Relaxed crystal structures

Pt3Si2 (I4/mmm), relaxed in r2SCAN:
{"group": "I4/mmm", "cell": {"a": 3.117, "c": 14.867}, "sites": [["Si", "4e", 0, 0, 0.3937], ["Pt", "2a", 0, 0, 0], ["Pt", "4e", 0, 0, 0.1831]]}

Pt3Cd2 (P4/m), relaxed in r2SCAN:
{"group": "P4/m", "cell": {"a": 6.495, "c": 3.945}, "sites": [["Pt", "1a", 0, 0, 0], ["Pt", "1d", 0.5, 0.5, 0.5], ["Pt", "4j", 0.203, 0.4009, 0], ["Cd", "4k", 0.1064, 0.6973, 0.5]]}

Pt3Cd2 (I4/mmm), relaxed in r2SCAN:
{"group": "I4/mmm", "cell": {"a": 2.903, "c": 19.708}, "sites": [["Cd", "4e", 0, 0, 0.3987], ["Pt", "2a", 0, 0, 0], ["Pt", "4e", 0, 0, 0.2013]]}

Pt3Au2 (R-3m), relaxed in r2SCAN:
{"group": "R-3m", "cell": {"a": 2.813, "c": 35.239}, "sites": [["Pt", "3a", 0, 0, 0], ["Pt", "6c", 0, 0, 0.1991], ["Au", "6c", 0, 0, 0.4006]]}

Pt3Cd2 (R32), relaxed in r2SCAN:
{"group": "R32", "cell": {"a": 6.848, "c": 7.35}, "sites": [["Pt", "9d", 0.2332, 0, 0], ["Cd", "6c", 0, 0, 0.3128]]}
